Relaxed structures from a DFT study of CHCHO adsorbed on Ru(0001)

They can include metastable forms and reference structures, such as a clean host or a free molecule. Learned potentials proposed many of the starting structures, and made any amorphous part.

A slab (C2H2ORu64), relaxed in rev-vdW-DF2 with the first 32 atoms held:
69
Lattice="10.8425 0 0 -5.4212 9.3898 0 0 0 22.5" pbc="T T F"
Ru 0 1.565 6
Ru 2.711 1.565 6
Ru 5.421 1.565 6
Ru 8.132 1.565 6
Ru -1.355 3.912 6
Ru 1.355 3.912 6
Ru 4.066 3.912 6
Ru 6.777 3.912 6
Ru -2.711 6.26 6
Ru 0 6.26 6
Ru 2.711 6.26 6
Ru 5.421 6.26 6
Ru -4.066 8.607 6
Ru -1.355 8.607 6
Ru 1.355 8.607 6
Ru 4.066 8.607 6
Ru 1.355 0.783 8.138
Ru 4.066 0.783 8.138
Ru 6.777 0.783 8.138
Ru 9.487 0.783 8.138
Ru 0 3.13 8.138
Ru 2.711 3.13 8.138
Ru 5.421 3.13 8.138
Ru 8.132 3.13 8.138
Ru -1.355 5.477 8.138
Ru 1.355 5.477 8.138
Ru 4.066 5.477 8.138
Ru 6.777 5.477 8.138
Ru -2.711 7.825 8.138
Ru 0 7.825 8.138
Ru 2.711 7.825 8.138
Ru 5.421 7.825 8.138
Ru -0.001 6.255 10.245
Ru 5.435 6.257 10.247
Ru 0.006 1.557 10.274
Ru 2.717 1.554 10.279
Ru 5.43 1.558 10.273
Ru 8.14 1.556 10.263
Ru -1.346 3.909 10.266
Ru 1.353 3.912 10.271
Ru 4.08 3.912 10.269
Ru 6.781 3.909 10.268
Ru -2.703 6.25 10.276
Ru 2.717 6.252 10.27
Ru -4.06 8.603 10.271
Ru -1.349 8.602 10.274
Ru 1.362 8.6 10.267
Ru 4.073 8.601 10.268
Ru 1.353 0.764 12.332
Ru 4.077 0.763 12.331
Ru 6.769 0.797 12.325
Ru 9.5 0.797 12.327
Ru -0.02 3.11 12.333
Ru 2.712 3.105 12.324
Ru 5.447 3.111 12.331
Ru 8.133 3.125 12.332
Ru -1.346 5.47 12.33
Ru 6.772 5.469 12.33
Ru -2.709 7.816 12.334
Ru -0.018 7.824 12.322
Ru 5.447 7.824 12.322
Ru 1.371 5.438 12.37
Ru 4.054 5.437 12.368
Ru 2.714 7.822 12.375
C 2.72 5.211 14.03
O 2.691 7.58 14.438
H 2.719 4.285 14.633
C 2.675 6.369 14.851
H 2.623 6.256 15.95

A slab (C2H2ORu64), relaxed in rev-vdW-DF2 with the first 32 atoms held:
69
Lattice="10.8425 0 0 -5.4212 9.3898 0 0 0 22.5" pbc="T T F"
Ru 0 1.565 6
Ru 2.711 1.565 6
Ru 5.421 1.565 6
Ru 8.132 1.565 6
Ru -1.355 3.912 6
Ru 1.355 3.912 6
Ru 4.066 3.912 6
Ru 6.777 3.912 6
Ru -2.711 6.26 6
Ru 0 6.26 6
Ru 2.711 6.26 6
Ru 5.421 6.26 6
Ru -4.066 8.607 6
Ru -1.355 8.607 6
Ru 1.355 8.607 6
Ru 4.066 8.607 6
Ru 1.355 0.783 8.138
Ru 4.066 0.783 8.138
Ru 6.777 0.783 8.138
Ru 9.487 0.783 8.138
Ru 0 3.13 8.138
Ru 2.711 3.13 8.138
Ru 5.421 3.13 8.138
Ru 8.132 3.13 8.138
Ru -1.355 5.477 8.138
Ru 1.355 5.477 8.138
Ru 4.066 5.477 8.138
Ru 6.777 5.477 8.138
Ru -2.711 7.825 8.138
Ru 0 7.825 8.138
Ru 2.711 7.825 8.138
Ru 5.421 7.825 8.138
Ru -4.067 8.602 10.245
Ru 1.369 8.604 10.247
Ru 0.007 1.56 10.274
Ru 2.718 1.557 10.267
Ru 5.428 1.558 10.268
Ru 8.138 1.56 10.271
Ru -1.348 3.901 10.278
Ru 1.365 3.905 10.273
Ru 4.074 3.903 10.263
Ru 6.782 3.904 10.273
Ru -2.713 6.26 10.271
Ru 0.015 6.259 10.269
Ru 2.715 6.257 10.268
Ru 5.43 6.256 10.266
Ru -1.349 8.6 10.27
Ru 4.074 8.598 10.276
Ru 1.338 0.781 12.322
Ru 6.802 0.782 12.322
Ru 9.489 0.773 12.334
Ru 0.011 3.111 12.331
Ru 2.703 3.144 12.325
Ru 5.435 3.144 12.327
Ru 8.13 3.111 12.332
Ru -1.353 5.452 12.324
Ru 1.381 5.458 12.331
Ru 4.067 5.472 12.332
Ru 6.756 5.457 12.333
Ru 2.707 7.816 12.33
Ru 5.43 7.817 12.33
Ru 4.07 0.78 12.376
Ru -2.694 7.785 12.369
Ru -0.012 7.784 12.367
C -1.344 7.55 14.027
O 4.054 0.527 14.438
H -1.346 6.622 14.629
C -1.378 8.706 14.85
H -1.412 8.592 15.95
